Relaxed surfaces of ZrIrZn (Cmcm)

Miller indices refer to the conventional cell with roughly a = 4.3 Å, b = 9.3 Å, c = 5.3 Å. A slab's termination, or an adsorbate's site, needn't be the most stable one. Unless it was free, the lattice is the bulk crystal's, which may come from another functional.

A (130) slab (6 Ir, 6 Zn and 6 Zr atoms), relaxed in RPBE:
18
Lattice="5.2837 0 0 0 7.9464 0 0 0 21.0346" pbc="T T F"
Ir 1.321 4.578 7.745
Zr 1.321 1.839 7.779
Zn 2.664 6.929 7.817
Zn 5.262 6.929 7.817
Zr 3.963 3.985 8.418
Ir 3.963 1.225 8.519
Ir 1.321 0.148 10.007
Zr 1.321 5.293 10.183
Zn 0 2.392 10.517
Zn 2.642 2.392 10.517
Zr 3.963 7.437 10.851
Ir 3.963 4.635 11.027
Ir 1.321 3.559 12.515
Zr 1.321 0.798 12.616
Zn 0.022 5.801 13.217
Zn 2.62 5.801 13.217
Ir 3.963 0.206 13.29
Zr 3.963 2.944 13.256

A (130) slab with H added as an adsorbate (1 H, 6 Ir, 6 Zn and 6 Zr atoms), relaxed in RPBE with the first 10 atoms held:
19
Lattice="5.2837 0 0 0 7.9464 0 0 0 21.0346" pbc="T T F"
Zr 1.321 1.839 6.529
Ir 1.321 4.578 6.495
Zn 2.664 6.929 6.567
Zn 5.262 6.929 6.567
Zr 3.963 3.985 7.168
Ir 3.963 1.225 7.269
Ir 1.321 0.148 8.757
Zr 1.321 5.293 8.933
Zn 0 2.392 9.267
Zn 2.642 2.392 9.267
Zr 3.971 7.433 9.608
Ir 3.963 4.646 9.761
Ir 1.291 3.609 11.241
Zr 1.306 0.807 11.388
Zn 5.271 5.887 11.873
Zr 3.938 2.994 12.005
Zn 2.6 5.82 11.951
Ir 3.964 0.234 12.087
H 2.824 1.259 12.969

A (130) slab with H added as an adsorbate (1 H, 6 Ir, 6 Zn and 6 Zr atoms), relaxed in RPBE with the first 10 atoms held:
19
Lattice="5.2837 0 0 0 7.9464 0 0 0 21.0346" pbc="T T F"
Zr 1.321 1.839 6.529
Ir 1.321 4.578 6.495
Zn 2.664 6.929 6.567
Zn 5.262 6.929 6.567
Zr 3.963 3.985 7.168
Ir 3.963 1.225 7.269
Ir 1.321 0.148 8.757
Zr 1.321 5.293 8.933
Zn 0 2.392 9.267
Zn 2.642 2.392 9.267
Zr 3.964 7.429 9.58
Ir 3.941 4.608 9.815
Ir 1.42 3.513 11.35
Zr 1.326 0.729 11.36
Zn 0.045 5.804 11.884
Ir 3.968 0.174 12.028
Zr 3.945 2.871 12.036
Zn 2.643 5.8 11.957
H 0.796 2.927 12.795

A (130) slab with H added as an adsorbate (1 H, 6 Ir, 6 Zn and 6 Zr atoms), relaxed in RPBE with the first 10 atoms held:
19
Lattice="5.2837 0 0 0 7.9464 0 0 0 21.0346" pbc="T T F"
Zr 1.321 1.839 6.529
Ir 1.321 4.578 6.495
Zn 2.664 6.929 6.567
Zn 5.262 6.929 6.567
Zr 3.963 3.985 7.168
Ir 3.963 1.225 7.269
Ir 1.321 0.148 8.757
Zr 1.321 5.293 8.933
Zn 0 2.392 9.267
Zn 2.642 2.392 9.267
Zr 3.963 7.428 9.582
Ir 3.963 4.602 9.816
Ir 1.321 3.5 11.332
Zr 1.321 0.722 11.362
Zn 0.022 5.776 11.929
Zn 2.619 5.776 11.929
Ir 3.963 0.16 12.034
Zr 3.963 2.854 12.052
H 1.321 2.759 12.839

A (130) slab with CO added as an adsorbate (1 C, 6 Ir, 1 O, 6 Zn and 6 Zr atoms), relaxed in RPBE with the first 10 atoms held:
20
Lattice="5.2837 0 0 0 7.9464 0 0 0 21.0346" pbc="T T F"
Zr 1.321 1.839 6.529
Ir 1.321 4.578 6.495
Zn 2.664 6.929 6.567
Zn 5.262 6.929 6.567
Zr 3.963 3.985 7.168
Ir 3.963 1.225 7.269
Ir 1.321 0.148 8.757
Zr 1.321 5.293 8.933
Zn 0 2.392 9.267
Zn 2.642 2.392 9.267
Zr 3.963 7.418 9.542
Ir 3.963 4.656 9.759
Ir 1.32 3.641 11.26
Zr 1.317 0.873 11.401
Zn 0.023 5.936 11.834
Zn 2.614 5.937 11.834
Zr 3.961 3.021 12.026
Ir 3.958 0.357 12.229
C 3.956 0.52 14.126
O 3.954 0.592 15.294

A (130) slab with CO added as an adsorbate (1 C, 6 Ir, 1 O, 6 Zn and 6 Zr atoms), relaxed in RPBE with the first 10 atoms held:
20
Lattice="5.2837 0 0 0 7.9464 0 0 0 21.0346" pbc="T T F"
Zr 1.321 1.839 6.529
Ir 1.321 4.578 6.495
Zn 2.664 6.929 6.567
Zn 5.262 6.929 6.567
Zr 3.963 3.985 7.168
Ir 3.963 1.225 7.269
Ir 1.321 0.148 8.757
Zr 1.321 5.293 8.933
Zn 0 2.392 9.267
Zn 2.642 2.392 9.267
Zr 3.963 7.406 9.56
Ir 3.963 4.659 9.747
Ir 1.322 3.614 11.233
Zr 1.321 0.832 11.376
Zn 2.614 5.898 11.849
Zn 0.027 5.897 11.851
Zr 3.963 3.049 12.103
Ir 3.962 0.245 12.216
C 3.965 1.25 13.829
O 3.968 2.359 14.35
